Relaxed structures from a DFT study of these cases:
- the reaction BuSH → SH* + C4H9* (BuSH = butanethiol) on bare Cu(111)
- the reaction BuSH → SBu* + H* (by S-H scission; BuSH = butanethiol) on bare Cu(111)
- butanethiol adsorbed on bare Cu(111)

They can include metastable forms and reference structures, such as a clean host or a free molecule. Learned potentials proposed many of the starting structures, and made any amorphous part.

A slab (C4Cu64H10S), relaxed in r2SCAN+rVV10 with the first 32 atoms held:
79
Lattice="10.07 0 0 -5.035 8.7209 0 0 0 27.5" pbc="T T F"
Cu 0 1.454 6
Cu 2.518 1.454 6
Cu 5.035 1.454 6
Cu 7.552 1.454 6
Cu -1.259 3.634 6
Cu 1.259 3.634 6
Cu 3.776 3.634 6
Cu 6.294 3.634 6
Cu -2.518 5.814 6
Cu 0 5.814 6
Cu 2.518 5.814 6
Cu 5.035 5.814 6
Cu -3.776 7.994 6
Cu -1.259 7.994 6
Cu 1.259 7.994 6
Cu 3.776 7.994 6
Cu 1.259 0.727 8.056
Cu 3.776 0.727 8.056
Cu 6.294 0.727 8.056
Cu 8.811 0.727 8.056
Cu 0 2.907 8.056
Cu 2.518 2.907 8.056
Cu 5.035 2.907 8.056
Cu 7.552 2.907 8.056
Cu -1.259 5.087 8.056
Cu 1.259 5.087 8.056
Cu 3.776 5.087 8.056
Cu 6.294 5.087 8.056
Cu -2.518 7.267 8.056
Cu 0 7.267 8.056
Cu 2.518 7.267 8.056
Cu 5.035 7.267 8.056
Cu 2.509 0.004 10.1
Cu 5.028 0.004 10.097
Cu 7.545 0.021 10.132
Cu 10.061 0.004 10.098
Cu 1.251 2.188 10.092
Cu 3.767 2.187 10.095
Cu 6.302 2.176 10.129
Cu 8.791 2.177 10.123
Cu -0.005 4.365 10.094
Cu 2.508 4.366 10.096
Cu 5.023 4.367 10.09
Cu 7.546 4.366 10.094
Cu -1.266 6.544 10.099
Cu 1.251 6.544 10.096
Cu 3.766 6.544 10.096
Cu 6.285 6.545 10.1
Cu 0.015 1.454 12.115
Cu 2.504 1.46 12.135
Cu 5.003 1.454 12.116
Cu 1.249 3.641 12.136
Cu 3.762 3.645 12.129
Cu -1.26 3.662 12.117
Cu 6.273 3.667 12.107
Cu -2.528 5.823 12.141
Cu -0.01 5.817 12.145
Cu 2.506 5.818 12.137
Cu 5.023 5.82 12.142
Cu -3.782 7.996 12.142
Cu -1.275 7.995 12.136
Cu 1.233 7.98 12.124
Cu 3.783 7.981 12.128
Cu 7.541 1.461 12.275
H 4.892 1.403 14.446
S 7.713 1.458 14.613
H 6.397 3.477 14.648
H -1.285 2.263 14.76
H 2.401 1.651 14.893
H 3.946 3.626 14.918
C 6.457 2.604 15.307
C 5.118 1.899 15.405
C 3.988 2.873 15.717
C 2.642 2.171 15.827
H 1.84 2.885 16.022
H 5.164 1.103 16.155
H 6.818 2.92 16.288
H 2.644 1.429 16.629
H 4.21 3.416 16.643

A slab (C4Cu64H10S), relaxed in r2SCAN+rVV10 with the first 32 atoms held:
79
Lattice="10.07 0 0 -5.035 8.7209 0 0 0 27.5" pbc="T T F"
Cu 0 1.454 6
Cu 2.518 1.454 6
Cu 5.035 1.454 6
Cu 7.552 1.454 6
Cu -1.259 3.634 6
Cu 1.259 3.634 6
Cu 3.776 3.634 6
Cu 6.294 3.634 6
Cu -2.518 5.814 6
Cu 0 5.814 6
Cu 2.518 5.814 6
Cu 5.035 5.814 6
Cu -3.776 7.994 6
Cu -1.259 7.994 6
Cu 1.259 7.994 6
Cu 3.776 7.994 6
Cu 1.259 0.727 8.056
Cu 3.776 0.727 8.056
Cu 6.294 0.727 8.056
Cu 8.811 0.727 8.056
Cu 0 2.907 8.056
Cu 2.518 2.907 8.056
Cu 5.035 2.907 8.056
Cu 7.552 2.907 8.056
Cu -1.259 5.087 8.056
Cu 1.259 5.087 8.056
Cu 3.776 5.087 8.056
Cu 6.294 5.087 8.056
Cu -2.518 7.267 8.056
Cu 0 7.267 8.056
Cu 2.518 7.267 8.056
Cu 5.035 7.267 8.056
Cu 7.546 0.005 10.095
Cu 10.061 0.007 10.094
Cu 1.246 2.186 10.09
Cu 3.77 2.185 10.094
Cu 6.289 2.184 10.093
Cu 8.804 2.185 10.097
Cu -0.01 4.364 10.094
Cu 2.507 4.366 10.099
Cu 5.028 4.366 10.099
Cu 7.547 4.363 10.091
Cu 1.25 6.545 10.1
Cu 3.767 6.546 10.1
Cu 6.286 6.545 10.096
Cu -1.266 6.561 10.129
Cu -2.512 8.716 10.124
Cu -0.022 8.715 10.129
Cu -0.011 1.46 12.137
Cu 2.494 1.485 12.105
Cu 5.035 1.477 12.114
Cu 7.548 1.46 12.131
Cu -1.269 3.636 12.137
Cu 1.246 3.64 12.14
Cu 3.763 3.647 12.132
Cu 6.286 3.641 12.134
Cu -2.542 5.798 12.115
Cu 0.002 5.8 12.127
Cu 2.512 5.817 12.142
Cu 5.021 5.819 12.14
Cu -3.811 7.996 12.119
Cu 1.274 7.997 12.123
Cu 3.768 8 12.144
Cu -1.271 8.001 12.276
H 5.182 1.526 14.445
H 2.621 1.307 14.645
S -1.352 7.865 14.615
H -2.593 7.358 14.762
H 3.757 3.484 14.864
H 6.256 3.775 14.867
C 3.341 0.812 15.306
C 4.632 1.604 15.399
C 4.373 3.079 15.679
C 5.665 3.877 15.784
H 5.461 4.94 15.926
H 5.287 1.17 16.162
H 2.886 0.667 16.287
H 3.783 3.188 16.595
H 6.282 3.53 16.616

A slab (C4Cu64H10S), relaxed in r2SCAN+rVV10 with the first 32 atoms held:
79
Lattice="10.07 0 0 -5.035 8.7209 0 0 0 27.5" pbc="T T F"
Cu 0 1.454 6
Cu 2.518 1.454 6
Cu 5.035 1.454 6
Cu 7.552 1.454 6
Cu -1.259 3.634 6
Cu 1.259 3.634 6
Cu 3.776 3.634 6
Cu 6.294 3.634 6
Cu -2.518 5.814 6
Cu 0 5.814 6
Cu 2.518 5.814 6
Cu 5.035 5.814 6
Cu -3.776 7.994 6
Cu -1.259 7.994 6
Cu 1.259 7.994 6
Cu 3.776 7.994 6
Cu 1.259 0.727 8.056
Cu 3.776 0.727 8.056
Cu 6.294 0.727 8.056
Cu 8.811 0.727 8.056
Cu 0 2.907 8.056
Cu 2.518 2.907 8.056
Cu 5.035 2.907 8.056
Cu 7.552 2.907 8.056
Cu -1.259 5.087 8.056
Cu 1.259 5.087 8.056
Cu 3.776 5.087 8.056
Cu 6.294 5.087 8.056
Cu -2.518 7.267 8.056
Cu 0 7.267 8.056
Cu 2.518 7.267 8.056
Cu 5.035 7.267 8.056
Cu 2.51 0.002 10.096
Cu 5.024 0.003 10.091
Cu 7.546 0.004 10.097
Cu 10.065 0.003 10.096
Cu 1.252 2.18 10.089
Cu 3.768 2.183 10.094
Cu 6.287 2.185 10.1
Cu 8.804 2.185 10.1
Cu -0.009 4.366 10.093
Cu 2.51 4.383 10.128
Cu 5.028 4.366 10.096
Cu 7.546 4.366 10.098
Cu -1.268 6.548 10.094
Cu 1.264 6.538 10.123
Cu 3.754 6.538 10.132
Cu 6.287 6.547 10.096
Cu -0.009 1.457 12.14
Cu 2.505 1.453 12.129
Cu 5.026 1.456 12.135
Cu 7.545 1.465 12.141
Cu -1.27 3.637 12.141
Cu 1.232 3.616 12.105
Cu 3.784 3.624 12.116
Cu 6.293 3.636 12.135
Cu -2.524 5.82 12.144
Cu -0.034 5.815 12.117
Cu 5.051 5.816 12.124
Cu -3.783 8 12.137
Cu -1.269 7.999 12.137
Cu 1.241 8.025 12.113
Cu 3.775 8.022 12.127
Cu 2.507 5.818 12.275
H 3.884 3.583 14.421
S 2.394 5.977 14.611
H 1.338 3.811 14.663
H 1.143 6.469 14.734
H 4.967 1.337 14.854
H 2.472 1.63 14.935
C 2.065 4.312 15.312
C 3.36 3.526 15.392
C 3.116 2.058 15.716
C 4.413 1.267 15.797
H 4.22 0.208 15.985
H 4.035 3.981 16.124
H 1.623 4.46 16.3
H 5.062 1.644 16.591
H 2.559 1.972 16.656

A slab (C4Cu64H10S), relaxed in r2SCAN+rVV10 with the first 32 atoms held:
79
Lattice="10.07 0 0 -5.035 8.7209 0 0 0 27.5" pbc="T T F"
Cu 0 1.454 6
Cu 2.518 1.454 6
Cu 5.035 1.454 6
Cu 7.552 1.454 6
Cu -1.259 3.634 6
Cu 1.259 3.634 6
Cu 3.776 3.634 6
Cu 6.294 3.634 6
Cu -2.518 5.814 6
Cu 0 5.814 6
Cu 2.518 5.814 6
Cu 5.035 5.814 6
Cu -3.776 7.994 6
Cu -1.259 7.994 6
Cu 1.259 7.994 6
Cu 3.776 7.994 6
Cu 1.259 0.727 8.056
Cu 3.776 0.727 8.056
Cu 6.294 0.727 8.056
Cu 8.811 0.727 8.056
Cu 0 2.907 8.056
Cu 2.518 2.907 8.056
Cu 5.035 2.907 8.056
Cu 7.552 2.907 8.056
Cu -1.259 5.087 8.056
Cu 1.259 5.087 8.056
Cu 3.776 5.087 8.056
Cu 6.294 5.087 8.056
Cu -2.518 7.267 8.056
Cu 0 7.267 8.056
Cu 2.518 7.267 8.056
Cu 5.035 7.267 8.056
Cu 2.51 0.004 10.098
Cu 5.03 0.005 10.094
Cu 7.543 0.004 10.095
Cu 10.06 0.002 10.094
Cu 1.251 2.185 10.098
Cu 3.77 2.185 10.1
Cu 6.285 2.182 10.091
Cu 8.801 2.183 10.093
Cu -2.526 4.384 10.128
Cu -0.007 4.367 10.096
Cu 2.512 4.367 10.098
Cu 5.026 4.366 10.094
Cu -3.771 6.538 10.129
Cu -1.281 6.539 10.129
Cu 1.252 6.548 10.095
Cu 3.767 6.547 10.094
Cu -0.009 1.456 12.132
Cu 2.509 1.467 12.139
Cu 5.025 1.459 12.144
Cu 7.537 1.455 12.129
Cu -1.253 3.622 12.112
Cu 1.258 3.639 12.132
Cu 3.763 3.638 12.143
Cu 6.265 3.621 12.111
Cu 0.014 5.821 12.122
Cu 2.506 5.822 12.142
Cu 4.997 5.813 12.119
Cu -3.793 8.024 12.123
Cu -1.259 8.024 12.122
Cu 1.25 8.002 12.138
Cu 3.761 8.002 12.131
Cu -2.521 5.815 12.276
H -1.038 3.589 14.342
S -2.678 5.981 14.593
H 0.144 1.382 14.783
H 6.514 3.808 14.777
H 7.716 1.62 14.987
H -1.427 6.276 15.004
C -1.484 3.542 15.352
C 7.286 4.318 15.364
C 8.39 2.077 15.724
C -0.362 1.317 15.753
H 9.554 0.258 15.968
H -0.757 4.017 16.022
H 6.908 4.458 16.379
H 0.317 1.726 16.506
H 7.886 2.003 16.694

A slab (C4Cu64H10S), relaxed in r2SCAN+rVV10 with the first 32 atoms held:
79
Lattice="10.07 0 0 -5.035 8.7209 0 0 0 27.5" pbc="T T F"
Cu 0 1.454 6
Cu 2.518 1.454 6
Cu 5.035 1.454 6
Cu 7.552 1.454 6
Cu -1.259 3.634 6
Cu 1.259 3.634 6
Cu 3.776 3.634 6
Cu 6.294 3.634 6
Cu -2.518 5.814 6
Cu 0 5.814 6
Cu 2.518 5.814 6
Cu 5.035 5.814 6
Cu -3.776 7.994 6
Cu -1.259 7.994 6
Cu 1.259 7.994 6
Cu 3.776 7.994 6
Cu 1.259 0.727 8.056
Cu 3.776 0.727 8.056
Cu 6.294 0.727 8.056
Cu 8.811 0.727 8.056
Cu 0 2.907 8.056
Cu 2.518 2.907 8.056
Cu 5.035 2.907 8.056
Cu 7.552 2.907 8.056
Cu -1.259 5.087 8.056
Cu 1.259 5.087 8.056
Cu 3.776 5.087 8.056
Cu 6.294 5.087 8.056
Cu -2.518 7.267 8.056
Cu 0 7.267 8.056
Cu 2.518 7.267 8.056
Cu 5.035 7.267 8.056
Cu 2.51 0.002 10.094
Cu 5.027 0.002 10.094
Cu 7.544 0.004 10.1
Cu 10.061 0.004 10.099
Cu 1.25 2.185 10.097
Cu 3.769 2.202 10.128
Cu 6.286 2.185 10.099
Cu 8.802 2.185 10.099
Cu -0.01 4.367 10.093
Cu 2.521 4.357 10.125
Cu 5.014 4.357 10.125
Cu 7.545 4.365 10.095
Cu -1.267 6.543 10.096
Cu 1.248 6.544 10.095
Cu 3.766 6.544 10.095
Cu 6.289 6.544 10.089
Cu 2.494 1.445 12.119
Cu 5.039 1.437 12.12
Cu -0.018 1.456 12.135
Cu 7.545 1.456 12.141
Cu -1.27 3.64 12.142
Cu 1.221 3.636 12.121
Cu 6.307 3.638 12.124
Cu -2.526 5.82 12.133
Cu -0.011 5.818 12.138
Cu 2.495 5.842 12.121
Cu 5.034 5.845 12.109
Cu -3.789 7.997 12.134
Cu -1.268 7.993 12.128
Cu 1.249 7.997 12.144
Cu 3.764 8.004 12.142
Cu 3.759 3.637 12.266
H 2.396 1.259 14.388
S 4.002 3.87 14.563
H 3.578 5.141 14.716
H -1.43 7.77 14.787
H 4.782 1.264 14.992
H 1.687 3.463 15.103
C 2.692 1.568 15.404
C 2.628 3.08 15.504
C 4.04 0.946 15.737
C -1.064 8.147 15.748
H -0.082 7.701 15.918
H 1.915 1.166 16.066
H 2.751 3.414 16.537
H -1.745 7.786 16.523
H 4.397 1.321 16.703

A slab (C4Cu64H10S), relaxed in r2SCAN+rVV10 with the first 32 atoms held:
79
Lattice="10.07 0 0 -5.035 8.7209 0 0 0 27.5" pbc="T T F"
Cu 0 1.454 6
Cu 2.518 1.454 6
Cu 5.035 1.454 6
Cu 7.552 1.454 6
Cu -1.259 3.634 6
Cu 1.259 3.634 6
Cu 3.776 3.634 6
Cu 6.294 3.634 6
Cu -2.518 5.814 6
Cu 0 5.814 6
Cu 2.518 5.814 6
Cu 5.035 5.814 6
Cu -3.776 7.994 6
Cu -1.259 7.994 6
Cu 1.259 7.994 6
Cu 3.776 7.994 6
Cu 1.259 0.727 8.056
Cu 3.776 0.727 8.056
Cu 6.294 0.727 8.056
Cu 8.811 0.727 8.056
Cu 0 2.907 8.056
Cu 2.518 2.907 8.056
Cu 5.035 2.907 8.056
Cu 7.552 2.907 8.056
Cu -1.259 5.087 8.056
Cu 1.259 5.087 8.056
Cu 3.776 5.087 8.056
Cu 6.294 5.087 8.056
Cu -2.518 7.267 8.056
Cu 0 7.267 8.056
Cu 2.518 7.267 8.056
Cu 5.035 7.267 8.056
Cu 2.506 0.004 10.095
Cu 5.024 0.004 10.095
Cu 7.547 0.004 10.092
Cu 10.064 0.004 10.095
Cu 1.25 2.183 10.094
Cu 3.765 2.186 10.098
Cu 6.285 2.185 10.098
Cu 8.806 2.185 10.093
Cu -0.008 4.38 10.129
Cu 2.509 4.364 10.094
Cu 5.026 4.366 10.1
Cu 7.545 4.366 10.099
Cu -1.254 6.536 10.13
Cu 1.235 6.535 10.126
Cu 3.771 6.546 10.09
Cu 6.285 6.547 10.094
Cu -0.009 1.455 12.131
Cu 2.507 1.456 12.143
Cu 5.021 1.466 12.131
Cu 7.545 1.461 12.13
Cu -1.284 3.623 12.123
Cu 1.269 3.619 12.12
Cu 3.771 3.637 12.141
Cu 6.277 3.637 12.139
Cu -2.553 5.816 12.123
Cu 2.535 5.814 12.112
Cu 5.026 5.82 12.142
Cu -3.788 7.999 12.14
Cu -1.282 8.02 12.122
Cu 1.256 8.021 12.11
Cu 3.773 7.998 12.128
Cu -0.008 5.828 12.276
H 1.115 8.258 14.361
S -0.059 5.604 14.596
H 7.402 1.7 14.82
H 2.254 5.998 14.769
H -0.962 6.521 15
H 3.484 8.17 14.985
C 1.417 6.381 15.365
C 1.395 7.895 15.365
C 2.748 8.493 15.733
C 7.74 1.293 15.78
H 8.726 1.714 15.983
H 0.615 8.258 16.044
H 1.503 5.976 16.375
H 7.049 1.649 16.549
H 3.085 8.092 16.695

A slab (C4Cu64H10S), relaxed in r2SCAN+rVV10 with the first 32 atoms held:
79
Lattice="10.07 0 0 -5.035 8.7209 0 0 0 27.5" pbc="T T F"
Cu 0 1.454 6
Cu 2.518 1.454 6
Cu 5.035 1.454 6
Cu 7.552 1.454 6
Cu -1.259 3.634 6
Cu 1.259 3.634 6
Cu 3.776 3.634 6
Cu 6.294 3.634 6
Cu -2.518 5.814 6
Cu 0 5.814 6
Cu 2.518 5.814 6
Cu 5.035 5.814 6
Cu -3.776 7.994 6
Cu -1.259 7.994 6
Cu 1.259 7.994 6
Cu 3.776 7.994 6
Cu 1.259 0.727 8.056
Cu 3.776 0.727 8.056
Cu 6.294 0.727 8.056
Cu 8.811 0.727 8.056
Cu 0 2.907 8.056
Cu 2.518 2.907 8.056
Cu 5.035 2.907 8.056
Cu 7.552 2.907 8.056
Cu -1.259 5.087 8.056
Cu 1.259 5.087 8.056
Cu 3.776 5.087 8.056
Cu 6.294 5.087 8.056
Cu -2.518 7.267 8.056
Cu 0 7.267 8.056
Cu 2.518 7.267 8.056
Cu 5.035 7.267 8.056
Cu 5.03 0.002 10.097
Cu 7.547 0.006 10.091
Cu 10.061 0.003 10.082
Cu -1.248 2.176 10.112
Cu 1.25 2.185 10.084
Cu 3.752 2.178 10.115
Cu 6.289 2.189 10.088
Cu -2.526 4.381 10.118
Cu -0.01 4.375 10.114
Cu 2.514 4.365 10.097
Cu 5.031 4.366 10.095
Cu -1.267 6.531 10.112
Cu 1.239 6.535 10.121
Cu 3.774 6.546 10.088
Cu -3.767 6.555 10.149
Cu -2.524 8.719 10.092
Cu 5.026 1.467 12.124
Cu 7.542 1.462 12.129
Cu -1.27 3.602 12.115
Cu 1.269 3.643 12.111
Cu 3.77 3.637 12.136
Cu 6.27 3.63 12.128
Cu 2.532 5.817 12.129
Cu 5.011 5.82 12.133
Cu -1.257 8.012 12.094
Cu 1.272 8.021 12.121
Cu 3.754 7.993 12.119
Cu -0.01 1.461 12.182
Cu 2.505 1.462 12.181
Cu -2.569 5.839 12.242
Cu 0.039 5.826 12.21
Cu -3.813 8.027 12.173
H 1.245 0.745 13.13
S -1.223 5.853 14.063
H 0.941 7.763 14.307
H -1.598 8.236 14.428
H 7.506 0.923 14.933
H 5.027 1.233 15.013
C -1.07 7.454 14.989
C 0.368 7.857 15.248
C 5.527 0.574 15.737
C 6.979 1.002 15.891
H 0.841 7.159 15.948
H -1.619 7.295 15.92
H 7.06 2.037 16.227
H 7.507 0.368 16.608
H 4.99 0.695 16.685

A slab (C4Cu64H10S), relaxed in r2SCAN+rVV10 with the first 32 atoms held:
79
Lattice="10.07 0 0 -5.035 8.7209 0 0 0 27.5" pbc="T T F"
Cu 0 1.454 6
Cu 2.518 1.454 6
Cu 5.035 1.454 6
Cu 7.552 1.454 6
Cu -1.259 3.634 6
Cu 1.259 3.634 6
Cu 3.776 3.634 6
Cu 6.294 3.634 6
Cu -2.518 5.814 6
Cu 0 5.814 6
Cu 2.518 5.814 6
Cu 5.035 5.814 6
Cu -3.776 7.994 6
Cu -1.259 7.994 6
Cu 1.259 7.994 6
Cu 3.776 7.994 6
Cu 1.259 0.727 8.056
Cu 3.776 0.727 8.056
Cu 6.294 0.727 8.056
Cu 8.811 0.727 8.056
Cu 0 2.907 8.056
Cu 2.518 2.907 8.056
Cu 5.035 2.907 8.056
Cu 7.552 2.907 8.056
Cu -1.259 5.087 8.056
Cu 1.259 5.087 8.056
Cu 3.776 5.087 8.056
Cu 6.294 5.087 8.056
Cu -2.518 7.267 8.056
Cu 0 7.267 8.056
Cu 2.518 7.267 8.056
Cu 5.035 7.267 8.056
Cu 2.513 0.003 10.076
Cu 7.541 0.006 10.112
Cu 10.056 0.002 10.095
Cu 1.253 2.197 10.104
Cu 3.766 2.2 10.104
Cu 6.303 2.172 10.111
Cu 8.79 2.174 10.118
Cu -2.521 4.366 10.086
Cu 0.009 4.356 10.103
Cu 2.51 4.366 10.094
Cu 5.015 4.361 10.106
Cu -1.265 6.545 10.084
Cu 1.269 6.546 10.135
Cu 3.755 6.545 10.119
Cu 6.287 6.543 10.091
Cu 0.009 8.713 10.107
Cu 2.507 1.421 12.109
Cu 0.02 1.468 12.114
Cu 4.995 1.476 12.094
Cu 6.289 3.649 12.101
Cu -1.266 3.651 12.122
Cu -2.523 5.82 12.126
Cu -0.049 5.82 12.101
Cu 5.063 5.837 12.115
Cu -3.776 8 12.126
Cu -1.279 7.994 12.12
Cu 3.795 7.993 12.131
Cu 7.561 1.492 12.218
Cu 1.258 3.634 12.186
Cu 3.744 3.646 12.195
Cu 2.526 5.763 12.199
Cu 1.232 7.966 12.2
S 7.289 0.131 14.047
C 2.463 4.514 13.958
H 1.564 3.918 14.201
H 4.872 5.691 14.231
H 3.455 8.226 14.245
H 4.178 3.179 14.343
H 2.189 5.531 14.292
C 3.642 4.022 14.817
H 6.436 3.912 14.984
C 4.648 5.113 15.151
C 5.952 4.573 15.712
H 3.249 3.6 15.752
H 4.191 5.833 15.838
H 6.651 5.377 15.943
H 5.782 3.994 16.623
